Relaxed surfaces of Ca2PdAu (Amm2)

Miller indices refer to the conventional cell with roughly a = 4.5 Å, b = 4.0 Å, c = 10.9 Å. A slab's termination, or an adsorbate's site, needn't be the most stable one. Unless it was free, the lattice is the bulk crystal's, which may come from another functional.

A (001) slab (2 Au, 4 Ca and 2 Pd atoms), relaxed in RPBE with the first 4 atoms held:
8
Lattice="4.0683 0 0 0 4.5886 0 0 0 23.6791" pbc="T T F"
Ca 0 0 6.383
Au 2.034 2.294 6.916
Pd 2.034 0 8.679
Ca 0 2.294 9.361
Ca 2.034 0 11.83
Au 0 2.294 12.501
Pd 0 0 14.218
Ca 2.034 2.294 14.893

A (001) slab with H added as an adsorbate (4 Au, 8 Ca, 1 H and 4 Pd atoms), relaxed in RPBE with the first 8 atoms held:
17
Lattice="4.0683 4.5886 0 -4.0683 4.5886 0 0 0 23.6791" pbc="T T F"
Ca 0 0 6.383
Ca 0 4.589 6.383
Au -2.034 2.294 6.916
Au 2.034 2.294 6.916
Pd -2.034 4.589 8.679
Pd 2.034 4.589 8.679
Ca 0 2.294 9.361
Ca 0 6.883 9.361
Ca -2.026 4.616 11.828
Ca 2.026 4.616 11.828
Au 0 2.309 12.482
Au 0 6.987 12.577
Pd 0 4.632 14.159
Pd 0 9.169 14.375
Ca -1.978 2.301 14.935
Ca 1.978 2.301 14.935
H 0 1.049 15.731

A (001) slab with H added as an adsorbate (4 Au, 8 Ca, 1 H and 4 Pd atoms), relaxed in RPBE with the first 8 atoms held:
17
Lattice="4.0683 4.5886 0 -4.0683 4.5886 0 0 0 23.6791" pbc="T T F"
Ca 0 0 6.383
Ca 0 4.589 6.383
Au -2.034 2.294 6.916
Au 2.034 2.294 6.916
Pd -2.034 4.589 8.679
Pd 2.034 4.589 8.679
Ca 0 2.294 9.361
Ca 0 6.883 9.361
Ca -1.998 4.589 11.797
Ca 2.026 4.589 11.83
Au 0.011 2.237 12.522
Au 0.011 6.94 12.522
Pd -0.111 4.589 14.139
Pd 4.031 4.589 14.363
Ca 2.014 2.394 14.933
Ca 2.014 6.783 14.933
H 3.301 4.589 15.88

A (001) slab with CO added as an adsorbate (4 Au, 1 C, 8 Ca, 1 O and 4 Pd atoms), relaxed in RPBE with the first 8 atoms held:
18
Lattice="4.0683 4.5886 0 -4.0683 4.5886 0 0 0 23.6791" pbc="T T F"
Ca 0 0 6.383
Ca 0 4.589 6.383
Au -2.034 2.294 6.916
Au 2.034 2.294 6.916
Pd -2.034 4.589 8.679
Pd 2.034 4.589 8.679
Ca 0 2.294 9.361
Ca 0 6.883 9.361
Ca -2.034 4.597 11.813
Ca 2.034 4.551 11.779
Au -0.059 2.274 12.578
Au 0.059 6.863 12.578
Pd 0.443 4.589 14.355
Pd 3.625 4.589 14.355
Ca -2.034 6.63 14.892
Ca -2.034 2.676 15.054
C 2.034 4.643 15.71
O 2.034 5.45 16.654

A (001) slab with CO added as an adsorbate (4 Au, 1 C, 8 Ca, 1 O and 4 Pd atoms), relaxed in RPBE with the first 8 atoms held:
18
Lattice="4.0683 4.5886 0 -4.0683 4.5886 0 0 0 23.6791" pbc="T T F"
Ca 0 0 6.383
Ca 0 4.589 6.383
Au -2.034 2.294 6.916
Au 2.034 2.294 6.916
Pd -2.034 4.589 8.679
Pd 2.034 4.589 8.679
Ca 0 2.294 9.361
Ca 0 6.883 9.361
Ca 2.024 4.602 11.812
Ca -2.014 4.6 11.855
Au 0.024 2.263 12.525
Au 0.008 6.958 12.547
Pd 0.031 4.597 14.139
Pd -4.056 4.591 14.388
Ca 2.04 6.846 14.95
Ca -1.995 6.888 15.012
C -0.08 0.877 16.174
O 0.837 1.216 16.902

A (001) slab with CO added as an adsorbate (4 Au, 1 C, 8 Ca, 1 O and 4 Pd atoms), relaxed in RPBE with the first 8 atoms held:
18
Lattice="4.0683 4.5886 0 -4.0683 4.5886 0 0 0 23.6791" pbc="T T F"
Ca 0 0 6.383
Ca 0 4.589 6.383
Au -2.034 2.294 6.916
Au 2.034 2.294 6.916
Pd -2.034 4.589 8.679
Pd 2.034 4.589 8.679
Ca 0 2.294 9.361
Ca 0 6.883 9.361
Ca -2.034 4.589 11.78
Ca 2.034 4.589 11.8
Au 0 2.294 12.578
Au 0 6.883 12.578
Pd 0.514 4.589 14.44
Pd 3.554 4.589 14.44
Ca -2.034 2.673 14.885
Ca -2.034 6.504 14.885
C 2.034 4.589 15.843
O 2.034 4.589 17.05

A (001) slab with CO added as an adsorbate (4 Au, 1 C, 8 Ca, 1 O and 4 Pd atoms), relaxed in RPBE with the first 8 atoms held:
18
Lattice="4.0683 4.5886 0 -4.0683 4.5886 0 0 0 23.6791" pbc="T T F"
Ca 0 0 6.383
Ca 0 4.589 6.383
Au -2.034 2.294 6.916
Au 2.034 2.294 6.916
Pd -2.034 4.589 8.679
Pd 2.034 4.589 8.679
Ca 0 2.294 9.361
Ca 0 6.883 9.361
Ca -2.01 4.597 11.818
Ca 2.01 4.597 11.818
Au 0 2.209 12.553
Au 0 6.995 12.568
Pd 0 4.594 14.153
Pd 0 0.003 14.566
Ca -2.032 2.298 14.905
Ca 2.032 2.298 14.905
C 0 0.074 16.477
O 0 0.004 17.653

A (001) slab (4 Au, 8 Ca and 4 Pd atoms), relaxed in RPBE with the first 8 atoms held:
16
Lattice="4.0683 4.5886 0 -4.0683 4.5886 0 0 0 23.6791" pbc="T T F"
Ca 0 0 6.383
Ca 0 4.589 6.383
Au -2.034 2.294 6.916
Au 2.034 2.294 6.916
Pd -2.034 4.589 8.679
Pd 2.034 4.589 8.679
Ca 0 2.294 9.361
Ca 0 6.883 9.361
Ca -2.034 4.575 11.843
Ca 2.034 4.576 11.845
Au 0 2.281 12.51
Au 0 6.87 12.51
Pd 0.005 4.572 14.22
Pd -0.005 9.161 14.22
Ca -2.034 6.858 14.899
Ca 2.034 6.868 14.899
